Relaxed structures: R-3c Ga2O3(0001) on P-3m1 BaMg2Sb2(0001)

1 cell of Ga2O3(0001) on 1 of BaMg2Sb2(0001), with [2-1-10] along [11-20]; the film is strained by −4.2% and −4.2% in the plane and +3.4% along its normal. The learned potential PET-MAD placed the film on the substrate, for up to three pairs of terminations. DFT then relaxed up to 6 Å on each side of the interface, with the rest of the substrate held and the rest of the film rigid, and the same atoms of each slab alone.

The interface (3 Ba, 16 Ga, 6 Mg, 24 O and 6 Sb atoms), relaxed in r2SCAN+rVV10:
55
Lattice="4.7759 0 0 -2.3879 4.136 0 0 0 53.76" pbc="T T F"
Mg 2.384 1.381 6.504
Sb -0.002 2.758 7.037
Ba 0.001 0.003 9.342
Sb 2.388 1.379 11.524
Mg 0 2.757 12.401
Mg 2.388 1.379 14.42
Sb 0 2.757 15.297
Ba 0 0 17.485
Sb 2.388 1.379 19.673
Mg 0 2.757 20.55
Mg 2.388 1.379 22.569
Sb 0 2.757 23.446
Ba 0.008 0.001 25.625
Sb 2.401 1.382 27.668
Mg 0.033 2.755 29.235
Ga 2.421 1.377 30.167
O -0.639 1.47 30.811
O 1.485 2.816 30.814
O -0.743 3.981 30.812
Ga -2.353 4.135 31.761
Ga 0.035 2.757 32.195
O 0.767 1.274 33.138
O -1.614 2.863 33.138
O 0.954 4.132 33.139
Ga 2.424 1.378 34.034
Ga -2.351 4.135 34.558
O 1.694 0.115 35.447
O 3.885 1.376 35.447
O 1.696 2.642 35.446
Ga 0.037 2.757 36.335
Ga 2.425 1.377 36.86
O 0.767 1.493 37.753
O -1.422 2.756 37.753
O 0.767 4.019 37.753
Ga -2.351 4.135 38.648
Ga 0.037 2.756 39.17
O -0.691 1.263 40.066
O 1.695 2.873 40.065
O -0.892 4.134 40.065
Ga 2.425 1.378 40.959
Ga -2.351 4.135 41.483
O 3.155 0.115 42.377
O 0.966 1.378 42.376
O 3.155 2.641 42.377
Ga 0.037 2.756 43.271
Ga 2.425 1.377 43.789
O -0.692 1.464 44.69
O 1.522 2.769 44.691
O -0.716 4.035 44.691
Ga -2.351 4.134 45.731
Ga 0.038 2.755 46.039
O 0.695 1.317 47.022
O -1.535 2.904 47.024
O 0.953 4.043 47.022
Ga 2.426 1.377 47.26

The strained slab of R-3c Ga2O3(0001) alone (16 Ga and 24 O atoms), relaxed in r2SCAN+rVV10:
40
Lattice="4.7759 0 0 -2.3879 4.136 0 0 0 30.24" pbc="T T F"
Ga 2.435 1.379 6.803
O -0.608 1.436 7.011
O 1.519 2.851 7.011
O -0.77 3.986 7.011
Ga 0.047 0 8
Ga 0.047 2.757 8.304
O 0.781 1.293 9.34
O -1.587 2.854 9.341
O 0.948 4.125 9.34
Ga 2.435 1.379 10.253
Ga 0.047 0 10.759
O 1.7 0.117 11.656
O 3.896 1.375 11.656
O 1.709 2.646 11.656
Ga 0.047 2.758 12.544
Ga 2.435 1.379 13.069
O 0.777 1.495 13.962
O -1.412 2.758 13.962
O 0.777 4.021 13.962
Ga 0.047 0.001 14.857
Ga 0.047 2.758 15.38
O -0.681 1.264 16.275
O 1.705 2.874 16.274
O -0.882 4.135 16.275
Ga 2.435 1.379 17.168
Ga 0.047 0 17.693
O 3.165 0.116 18.586
O 0.976 1.379 18.586
O 3.165 2.642 18.586
Ga 0.047 2.758 19.48
Ga 2.435 1.379 19.998
O -0.682 1.466 20.899
O 1.532 2.771 20.9
O -0.706 4.036 20.9
Ga 0.047 0 21.941
Ga 0.047 2.756 22.248
O 0.705 1.319 23.231
O -1.525 2.906 23.233
O 0.963 4.044 23.231
Ga 2.436 1.378 23.469
